Relaxed crystal structures

Mn3ScO6 (P1), relaxed in r2SCAN:
{"group": "P1", "cell": {"a": 6.418, "b": 6.451, "c": 6.454, "alpha": 108.9, "beta": 109.7, "gamma": 108.41}, "sites": [["Mn", "1a", 0, 0, 0], ["Mn", "1a", 0.0011, 0.4932, 0.0168], ["Mn", "1a", 0.4871, 0.4832, 0.0065], ["Mn", "1a", 0.5036, 0.9921, 0.5433], ["Mn", "1a", 0.5362, 0.022, 0.0494], ["Mn", "1a", 0.9914, 0.9898, 0.5079], ["Sc", "1a", 0.0938, 0.6094, 0.621], ["Sc", "1a", 0.5031, 0.4788, 0.509], ["O", "1a", 0.1414, 0.8066, 0.3787], ["O", "1a", 0.1736, 0.355, 0.1912], ["O", "1a", 0.2097, 0.9873, 0.8477], ["O", "1a", 0.2735, 0.3271, 0.6475], ["O", "1a", 0.2982, 0.661, 0.0038], ["O", "1a", 0.4748, 0.7935, 0.7099], ["O", "1a", 0.5241, 0.164, 0.3561], ["O", "1a", 0.6741, 0.3127, 0.9737], ["O", "1a", 0.7072, 0.6511, 0.3683], ["O", "1a", 0.826, 0.9962, 0.1867], ["O", "1a", 0.8548, 0.1241, 0.6954], ["O", "1a", 0.8645, 0.6358, 0.8161]]}

Ni3ScO6 (R-3), relaxed in r2SCAN:
{"group": "R-3", "cell": {"a": 10.178, "c": 3.121}, "sites": [["Ni", "9e", 0.5, 0, 0], ["Sc", "3a", 0, 0, 0], ["O", "18f", 0.0313, 0.8199, 0.7548]]}

ScHf2O6 (P-62m), relaxed in r2SCAN:
{"group": "P-62m", "cell": {"a": 5.596, "c": 3.223}, "sites": [["Sc", "1b", 0, 0, 0.5], ["Hf", "2c", "1/3", "2/3", 0], ["O", "3f", 0.2641, 0, 0], ["O", "3g", 0.5882, 0, 0.5]]}

HfO2 (P-62m), no spin, relaxed in r2SCAN:
{"group": "P-62m", "cell": {"a": 5.573, "c": 3.254}, "sites": [["Hf", "1b", 0, 0, 0.5], ["Hf", "2c", "1/3", "2/3", 0], ["O", "3f", 0.2604, 0, 0], ["O", "3g", 0.5954, 0, 0.5]]}

Sc2Hf4O11 (Amm2), relaxed in r2SCAN:
{"group": "Amm2", "cell": {"a": 6.902, "b": 9.367, "c": 5.759}, "sites": [["Sc", "2a", 0, 0, 0], ["Sc", "2b", 0.5, 0, 0.0437], ["Hf", "8f", 0.2279, 0.3276, 1.0373], ["O", "4c", 0.3093, 0, 0.3376], ["O", "8f", 0.2476, 0.1278, 0.8909], ["O", "2a", 0, 0, 0.6068], ["O", "4d", 0, 0.3065, 0.7254], ["O", "4e", 0.5, 0.2275, 0.602]]}

Bi2ScO6 (P-62m), relaxed in r2SCAN:
{"group": "P-62m", "cell": {"a": 5.797, "c": 3.4}, "sites": [["Sc", "1b", 0, 0, 0.5], ["Bi", "2c", "1/3", "2/3", 0], ["O", "3f", 0.2505, 0, 0], ["O", "3g", 0.6024, 0, 0.5]]}

ScHf2O6 (P-62m), relaxed in PBEsol:
{"group": "P-62m", "cell": {"a": 5.584, "c": 3.208}, "sites": [["Sc", "1b", 0, 0, 0.5], ["Hf", "2c", "1/3", "2/3", 0], ["O", "3f", 0.2641, 0, 0], ["O", "3g", 0.5889, 0, 0.5]]}

Cu2ScO4 (I41/a), relaxed in r2SCAN:
{"group": "I4_1/a", "origin": 2, "cell": {"a": 5.433, "c": 9.365}, "sites": [["Sc", "4b", 0, 0.25, 0.625], ["Cu", "8c", 0, 0, 0], ["O", "16f", 0.1547, 0.9451, 0.1781]]}

Pd2ScO4 (I41/a), relaxed in r2SCAN:
{"group": "I4_1/a", "origin": 2, "cell": {"a": 5.571, "c": 9.793}, "sites": [["Sc", "4b", 0, 0.25, 0.625], ["Pd", "8c", 0, 0, 0], ["O", "16f", 0.1681, 0.9269, 0.1772]]}
